Relaxed structures: Fm-3m KI(110) on P63/mmc SrCuAs(10-10)

3 cells of KI(110) on 3 of SrCuAs(10-10), with [1-1-2] along [0001]; the film is strained by +4.8% and −0.9% in the plane and −1.9% along its normal. The learned potential PET-MAD placed the film on the substrate, for up to three pairs of terminations. DFT then relaxed up to 6 Å on each side of the interface, with the rest of the substrate held and the rest of the film rigid, and the same atoms of each slab alone.

The interface (36 As, 36 Cu, 24 I, 24 K and 36 Sr atoms), relaxed in r2SCAN+rVV10:
156
Lattice="0 8.5123 0 -12.7259 0 0 0 0 56" pbc="T T F"
Cu -10.605 6.383 7.304
Cu -6.363 6.383 7.304
Cu -2.121 6.383 7.304
As -8.484 6.378 8.139
As -4.242 6.378 8.139
As 0 6.378 8.139
Sr -10.602 0.025 9.409
Sr -6.36 0.025 9.409
Sr -2.118 0.025 9.409
Sr -10.604 4.232 9.407
Sr -6.362 4.232 9.407
Sr -2.12 4.232 9.407
As -12.725 2.127 10.533
As -8.482 2.127 10.533
As -4.24 2.127 10.533
Cu -8.486 6.385 10.577
Cu -4.245 6.385 10.577
Cu -0.003 6.385 10.577
Cu -10.604 2.131 11.799
Cu -6.362 2.131 11.799
Cu -2.12 2.131 11.799
As -10.607 6.383 11.789
As -6.365 6.383 11.789
As -2.123 6.383 11.789
Sr -8.484 0 13.019
Sr -4.242 0 13.019
Sr 0 0 13.019
Sr -8.484 4.256 13.019
Sr -4.242 4.256 13.019
Sr 0 4.256 13.019
As -10.605 2.128 14.243
As -6.363 2.128 14.243
As -2.121 2.128 14.243
Cu -10.605 6.384 14.243
Cu -6.363 6.384 14.243
Cu -2.121 6.384 14.243
Cu -8.484 2.128 15.468
Cu -4.242 2.128 15.468
Cu 0 2.128 15.468
As -8.484 6.384 15.468
As -4.242 6.384 15.468
As 0 6.384 15.468
Sr -10.605 0 16.692
Sr -6.363 0 16.692
Sr -2.121 0 16.692
Sr -10.605 4.256 16.692
Sr -6.363 4.256 16.692
Sr -2.121 4.256 16.692
As -8.484 2.128 17.917
As -4.242 2.128 17.917
As 0 2.128 17.917
Cu -8.484 6.384 17.917
Cu -4.242 6.384 17.917
Cu 0 6.384 17.917
Cu -10.605 2.128 19.141
Cu -6.363 2.128 19.141
Cu -2.121 2.128 19.141
As -10.605 6.384 19.141
As -6.363 6.384 19.141
As -2.121 6.384 19.141
Sr -8.484 0 20.366
Sr -4.242 0 20.366
Sr 0 0 20.366
Sr -8.484 4.256 20.366
Sr -4.242 4.256 20.366
Sr 0 4.256 20.366
As -10.605 2.128 21.59
As -6.363 2.128 21.59
As -2.121 2.128 21.59
Cu -10.605 6.384 21.59
Cu -6.363 6.384 21.59
Cu -2.121 6.384 21.59
Cu -8.484 2.128 22.815
Cu -4.242 2.128 22.815
Cu 0 2.128 22.815
As -8.484 6.384 22.815
As -4.242 6.384 22.815
As 0 6.384 22.815
Sr -2.113 0.001 24.035
Sr -10.6 4.263 24.044
Sr -6.374 4.259 24.04
Sr -2.115 4.271 24.03
Sr -10.601 8.511 24.047
Sr -6.372 8.505 24.035
As -4.246 2.13 25.247
Cu -4.235 6.4 25.244
As -12.714 2.115 25.26
As -8.489 2.127 25.271
Cu -8.484 6.385 25.259
Cu -0.007 6.397 25.255
Cu -10.585 2.134 26.477
Cu -6.397 2.096 26.466
Cu -2.103 2.166 26.45
As -10.621 6.391 26.494
As -6.343 6.396 26.495
As -2.124 6.406 26.523
Sr -4.209 0.049 27.637
Sr -12.707 4.253 27.645
Sr -4.274 4.265 27.597
Sr -8.5 8.38 27.739
Sr 0.001 8.467 27.734
Sr -8.472 4.37 27.759
As -6.326 2.029 28.879
As -10.625 2.197 28.894
As -2.136 2.312 28.867
Cu -8.468 2.087 29.664
Cu -0.044 2.039 29.836
Cu -4.223 2.232 29.877
I -8.53 6.186 30.84
I -0.127 8.225 31.42
K -2.108 5.346 31.505
K -6.387 0.279 31.751
K -10.426 3.382 31.875
I -4.319 2.965 32.349
K -10.623 7.302 33.92
K -1.967 1.358 34.02
I -4.245 7.176 34.011
I -8.536 1.607 34.143
I -0.006 4.408 34.14
K -6.515 4.546 34.154
K -6.391 0.154 36.539
I -0.029 0.154 36.539
K -10.634 2.991 36.539
I -4.271 2.991 36.539
I -8.512 5.829 36.539
K -2.15 5.829 36.539
I -8.512 1.572 38.972
K -2.15 1.572 38.972
K -6.391 4.41 38.972
I -0.029 4.41 38.972
K -10.634 7.247 38.972
I -4.271 7.247 38.972
K -6.391 0.154 41.405
I -0.029 0.154 41.405
K -10.634 2.991 41.405
I -4.271 2.991 41.405
I -8.512 5.829 41.405
K -2.15 5.829 41.405
I -8.512 1.572 43.838
K -2.15 1.572 43.838
K -6.391 4.41 43.838
I -0.029 4.41 43.838
K -10.634 7.247 43.838
I -4.271 7.247 43.838
K -6.387 0.161 46.319
I -0.024 0.16 46.271
K -10.629 2.999 46.319
I -4.266 2.997 46.271
I -8.508 5.834 46.271
K -2.145 5.836 46.319
K -2.147 1.573 48.562
K -6.389 4.41 48.562
K -10.631 7.248 48.562
I -8.514 1.579 48.674
I -0.03 4.417 48.674
I -4.271 7.254 48.674

The strained slab of Fm-3m KI(110) alone (24 I and 24 K atoms), relaxed in r2SCAN+rVV10:
48
Lattice="0 8.5123 0 -12.7259 0 0 0 0 30.24" pbc="T T F"
I -0.025 0.169 6.635
I -4.267 3.007 6.635
I -8.509 5.844 6.635
K -6.384 0.161 6.747
K -10.626 2.999 6.747
K -2.143 5.836 6.747
I -8.504 1.586 9.038
K -2.142 1.587 8.989
K -6.384 4.424 8.989
I -0.02 4.424 9.038
K -10.626 7.261 8.989
I -4.262 7.261 9.038
K -6.387 0.163 11.469
I -0.024 0.163 11.469
K -10.629 3.001 11.469
I -4.266 3.001 11.469
I -8.508 5.838 11.469
K -2.145 5.838 11.469
I -8.508 1.582 13.903
K -2.145 1.582 13.903
K -6.387 4.42 13.903
I -0.024 4.42 13.903
K -10.629 7.257 13.903
I -4.266 7.257 13.903
K -6.387 0.163 16.336
I -0.024 0.163 16.336
K -10.629 3.001 16.336
I -4.266 3.001 16.336
I -8.508 5.838 16.336
K -2.145 5.838 16.336
I -8.508 1.582 18.769
K -2.145 1.582 18.769
K -6.387 4.42 18.769
I -0.024 4.42 18.769
K -10.629 7.257 18.769
I -4.266 7.257 18.769
K -6.382 0.171 21.25
I -0.019 0.169 21.201
K -10.624 3.008 21.25
I -4.261 3.007 21.201
I -8.503 5.844 21.201
K -2.14 5.846 21.25
K -2.142 1.582 23.492
K -6.384 4.42 23.492
K -10.626 7.257 23.492
I -8.509 1.589 23.605
I -0.025 4.426 23.605
I -4.267 7.264 23.605
